Relaxed structures from a DFT study of one Ru atom on free-standing monolayer h-BN with a four-atom hole (one N and its three neighbours) whose 6 rim atoms are replaced by O

They can include metastable forms and reference structures, such as a clean host or a free molecule. Learned potentials proposed many of the starting structures, and made any amorphous part.

A slab (B33N29O6Ru, net moment 2 μB), relaxed in r2SCAN+rVV10:
69
Lattice="14.9964 0 0 -7.4982 12.9873 0 0 0 14" pbc="T T F"
O -1.218 2.278 6.054
O 1.213 2.277 6.057
B 2.446 2.897 6.23
B 12.545 2.898 6.228
B 3.712 0.682 6.328
B 6.241 0.731 6.342
B 8.751 0.731 6.341
B 11.28 0.682 6.328
N 3.686 2.138 6.276
N 11.305 2.138 6.275
N 6.232 2.173 6.325
N 8.759 2.173 6.325
B -0.002 2.936 6.289
B 4.961 2.876 6.313
B 7.496 2.895 6.329
B 10.03 2.876 6.312
N -2.495 4.338 6.341
N 2.49 4.338 6.342
N 4.988 4.329 6.333
N 7.496 4.341 6.338
N 10.004 4.329 6.333
B 8.748 5.064 6.35
N 4.99 0.004 6.351
N 7.496 0.013 6.356
N 10.001 0.004 6.351
N -0.002 4.369 6.413
B -1.252 5.073 6.404
B 1.247 5.073 6.404
B 3.743 5.058 6.364
B 6.244 5.064 6.35
B 11.248 5.058 6.364
N -3.754 6.503 6.403
N -1.254 6.51 6.439
N 1.249 6.51 6.439
N 3.749 6.503 6.403
N 6.252 6.52 6.376
N 8.74 6.52 6.376
B -2.503 7.224 6.427
B -0.002 7.228 6.449
B 2.498 7.224 6.427
B 4.998 7.232 6.398
B 9.994 7.232 6.398
B 7.496 7.271 6.385
N -4.998 8.678 6.409
N -2.496 8.663 6.429
N -0.002 8.668 6.445
N 2.491 8.663 6.429
N 4.993 8.678 6.409
N 7.496 8.745 6.4
B -3.739 9.381 6.414
B -1.249 9.388 6.43
B 1.244 9.388 6.43
B 3.734 9.381 6.414
B 6.219 9.449 6.406
B 8.773 9.449 6.406
O -6.147 10.833 6.403
N -3.724 10.819 6.398
N -1.245 10.831 6.406
N 1.24 10.831 6.406
N 3.719 10.819 6.397
O 6.142 10.833 6.404
B -4.966 11.534 6.39
B -2.487 11.549 6.387
B 2.483 11.549 6.387
B 4.961 11.534 6.391
B -0.002 11.556 6.39
O -4.951 12.912 6.366
O 4.946 12.913 6.366
Ru -0.014 1.148 7.946

A slab (B33N29O6Ru), relaxed in r2SCAN+rVV10:
69
Lattice="14.9964 0 0 -7.4982 12.9873 0 0 0 14" pbc="T T F"
N 11.302 2.133 6.038
N 7.491 0 6.135
B 3.71 0.669 6.138
B 6.239 0.719 6.133
B 8.749 0.713 6.134
N 3.687 2.128 6.132
O -1.179 2.248 6.058
N 6.232 2.162 6.132
N 8.757 2.16 6.123
O 1.212 2.259 6.103
B 0.013 2.928 6.103
B 2.442 2.885 6.124
B 4.961 2.864 6.132
B 7.495 2.882 6.128
B 10.019 2.873 6.111
N 2.493 4.331 6.137
N 4.99 4.317 6.134
N 7.498 4.329 6.128
N 10.005 4.322 6.123
N 0.002 4.363 6.142
B 3.746 5.048 6.139
B -1.251 5.072 6.148
B 1.252 5.067 6.144
B 6.246 5.052 6.132
B 8.749 5.054 6.128
B 11.255 5.053 6.135
N -3.753 6.499 6.135
N -1.25 6.508 6.147
N 3.751 6.492 6.145
N 6.254 6.507 6.134
N 8.742 6.509 6.132
B -2.501 7.218 6.142
B 0 7.221 6.149
B 2.5 7.214 6.15
B 4.999 7.218 6.138
B 9.995 7.223 6.133
B 7.498 7.258 6.132
N -4.998 8.668 6.136
N -2.496 8.656 6.143
N -0.002 8.659 6.149
N 4.994 8.662 6.136
N 7.498 8.729 6.132
B -3.739 9.372 6.139
B -1.249 9.379 6.145
B 1.244 9.376 6.149
B 3.735 9.368 6.143
B 6.221 9.429 6.123
B 8.773 9.438 6.138
O -6.148 10.82 6.15
N -3.726 10.809 6.139
N -1.247 10.82 6.143
N 1.237 10.815 6.146
N 3.721 10.803 6.141
O 6.147 10.808 6.102
B -4.968 11.526 6.145
B -2.489 11.538 6.139
B -0.004 11.544 6.142
B 2.479 11.534 6.147
B 4.968 11.511 6.101
O -4.946 12.901 6.15
O 4.961 12.883 6.057
N -2.508 12.981 6.136
B 11.274 0.657 6.191
B 12.565 2.894 6.193
N -2.489 4.348 6.152
N 1.251 6.503 6.152
N 2.491 8.652 6.152
N 2.488 12.968 6.151
Ru 12.213 1.606 7.962

A slab (B33N29O6Ru), relaxed in r2SCAN+rVV10:
69
Lattice="14.9964 0 0 -7.4982 12.9873 0 0 0 14" pbc="T T F"
Ru -7.466 12.968 6.123
N 2.48 4.33 7.745
N -0.01 4.365 7.741
B -1.262 5.071 7.741
B 1.242 5.07 7.73
B 3.735 5.051 7.745
N -1.261 6.506 7.728
N 1.242 6.505 7.716
N 3.741 6.497 7.733
B -2.51 7.219 7.741
B -0.009 7.223 7.717
B 2.491 7.219 7.719
B 4.991 7.226 7.745
N -2.502 8.657 7.747
N -0.009 8.662 7.717
N 2.484 8.658 7.716
N 4.988 8.673 7.744
B -1.255 9.382 7.734
B 1.237 9.383 7.717
B 3.728 9.376 7.729
N -1.251 10.824 7.747
N 1.233 10.825 7.728
N 3.712 10.812 7.741
B 2.475 11.544 7.741
B -0.009 11.551 7.741
N 7.488 0.007 7.755
N 9.993 -0.001 7.761
B 3.705 0.674 7.814
B 6.233 0.725 7.77
B 8.743 0.726 7.761
B 11.271 0.676 7.785
N 3.673 2.13 7.788
N 11.301 2.133 7.787
N 6.223 2.167 7.774
N 8.752 2.167 7.772
O -1.212 2.26 7.809
O 1.187 2.256 7.78
B -0.013 2.934 7.77
B 2.426 2.883 7.768
B 4.95 2.869 7.773
B 7.487 2.888 7.771
B 10.024 2.87 7.775
B 12.547 2.886 7.784
N -2.502 4.332 7.76
N 4.979 4.322 7.761
N 7.488 4.334 7.771
N 9.996 4.323 7.772
B 6.236 5.057 7.763
B 8.74 5.058 7.771
B 11.241 5.051 7.761
N 6.244 6.513 7.761
N 8.732 6.513 7.774
N 11.236 6.497 7.756
B 9.986 7.225 7.77
B 7.488 7.265 7.773
N -5.005 8.671 7.788
N 7.489 8.74 7.788
B -3.745 9.373 7.777
B 6.214 9.443 7.767
B 8.766 9.44 7.815
N -3.728 10.81 7.799
O 6.137 10.83 7.777
B -4.966 11.524 7.849
B -2.493 11.542 7.776
B 4.95 11.53 7.769
O 4.934 12.905 7.811
N -2.514 12.985 7.787
O -6.151 10.825 7.877
O -4.953 12.9 7.874

A slab (B33N29O6Ru, net moment 2 μB), relaxed in r2SCAN+rVV10:
69
Lattice="14.9964 0 0 -7.4982 12.9873 0 0 0 14" pbc="T T F"
O -1.229 2.272 6.124
O 1.171 2.274 6.108
O 6.114 10.834 6.103
O 4.916 12.915 6.119
N 4.963 0.01 6.203
N 7.468 0.019 6.209
N 9.973 0.011 6.187
B 3.682 0.685 6.18
B 6.212 0.737 6.2
B 8.722 0.738 6.193
B 11.246 0.691 6.158
N 3.655 2.144 6.165
N 11.28 2.145 6.153
N 6.203 2.179 6.183
N 8.732 2.179 6.178
B 2.41 2.898 6.155
B 4.93 2.881 6.177
B 7.467 2.9 6.18
B 10.002 2.883 6.172
B 12.522 2.901 6.16
B -0.021 2.951 6.152
N 2.461 4.345 6.186
N 4.959 4.334 6.179
N 7.468 4.346 6.176
N 9.976 4.335 6.179
N 12.475 4.344 6.186
N -0.03 4.379 6.193
B -1.282 5.084 6.207
B 1.223 5.084 6.205
B 3.715 5.063 6.192
B 6.215 5.069 6.179
B 8.719 5.07 6.18
B 11.22 5.064 6.193
N -1.282 6.518 6.231
N 1.221 6.518 6.228
N 3.721 6.509 6.205
N 6.224 6.525 6.178
N 8.712 6.525 6.183
N 11.215 6.509 6.209
B -2.532 7.232 6.228
B -0.03 7.236 6.239
B 2.471 7.231 6.223
B 4.97 7.237 6.191
B 9.965 7.238 6.199
B 7.468 7.276 6.176
N -2.524 8.67 6.238
N -0.03 8.675 6.248
N 2.463 8.669 6.228
N 4.966 8.683 6.184
N 7.468 8.749 6.162
N 9.97 8.683 6.203
B -3.768 9.388 6.223
B -1.277 9.395 6.245
B 1.216 9.394 6.239
B 3.707 9.385 6.205
B 6.193 9.45 6.152
B 8.745 9.455 6.179
O -6.176 10.837 6.168
N -3.753 10.824 6.22
N -1.273 10.837 6.238
N 1.212 10.837 6.231
N 3.69 10.823 6.195
B -4.996 11.542 6.191
B 4.931 11.529 6.15
B -2.517 11.555 6.224
B -0.031 11.563 6.229
B 2.454 11.555 6.208
O -4.976 12.917 6.169
Ru 14.205 0.452 7.897

A slab (B33N29O6Ru, net moment 2 μB), relaxed in r2SCAN+rVV10:
69
Lattice="14.9964 0 0 -7.4982 12.9873 0 0 0 14" pbc="T T F"
Ru 14.201 0.458 6.103
N 4.963 0.01 7.802
N 7.468 0.019 7.796
N 9.973 0.01 7.819
B 3.682 0.685 7.824
B 6.212 0.737 7.805
B 8.722 0.738 7.811
B 11.246 0.691 7.845
N 3.655 2.144 7.839
N 6.203 2.179 7.821
N 8.732 2.179 7.825
B 2.41 2.898 7.85
B 4.93 2.881 7.827
B 7.467 2.9 7.823
B 10.002 2.883 7.832
B 12.523 2.901 7.845
N 2.461 4.345 7.819
N 4.959 4.334 7.824
N 7.468 4.346 7.826
N 9.976 4.335 7.825
N 12.475 4.344 7.818
N -0.03 4.379 7.81
B -1.282 5.084 7.797
B 1.223 5.084 7.799
B 3.715 5.063 7.811
B 6.215 5.069 7.824
B 8.719 5.07 7.822
B 11.22 5.064 7.811
N -1.282 6.518 7.774
N 1.221 6.518 7.777
N 3.721 6.509 7.799
N 6.224 6.525 7.824
N 8.712 6.525 7.82
N 11.215 6.509 7.795
B -2.531 7.232 7.776
B -0.03 7.236 7.766
B 2.471 7.231 7.782
B 4.97 7.237 7.811
B 9.965 7.238 7.804
B 7.468 7.276 7.826
N -2.524 8.67 7.767
N -0.03 8.675 7.759
N 2.463 8.669 7.777
N 4.966 8.682 7.818
N 7.468 8.749 7.839
N 9.97 8.683 7.801
B -3.768 9.388 7.781
B -1.277 9.395 7.761
B 1.216 9.394 7.767
B 3.707 9.385 7.799
B 6.193 9.45 7.85
B 8.745 9.455 7.824
O -6.176 10.837 7.835
N -3.753 10.824 7.785
N -1.273 10.837 7.768
N 1.212 10.837 7.775
N 3.69 10.823 7.811
B -4.996 11.542 7.814
B -2.517 11.555 7.782
B -0.031 11.562 7.777
B 2.454 11.554 7.798
O -4.976 12.916 7.836
N 11.28 2.145 7.85
O -1.229 2.272 7.882
O 1.171 2.274 7.897
B -0.021 2.951 7.852
O 6.114 10.835 7.897
B 4.931 11.529 7.853
O 4.916 12.915 7.883
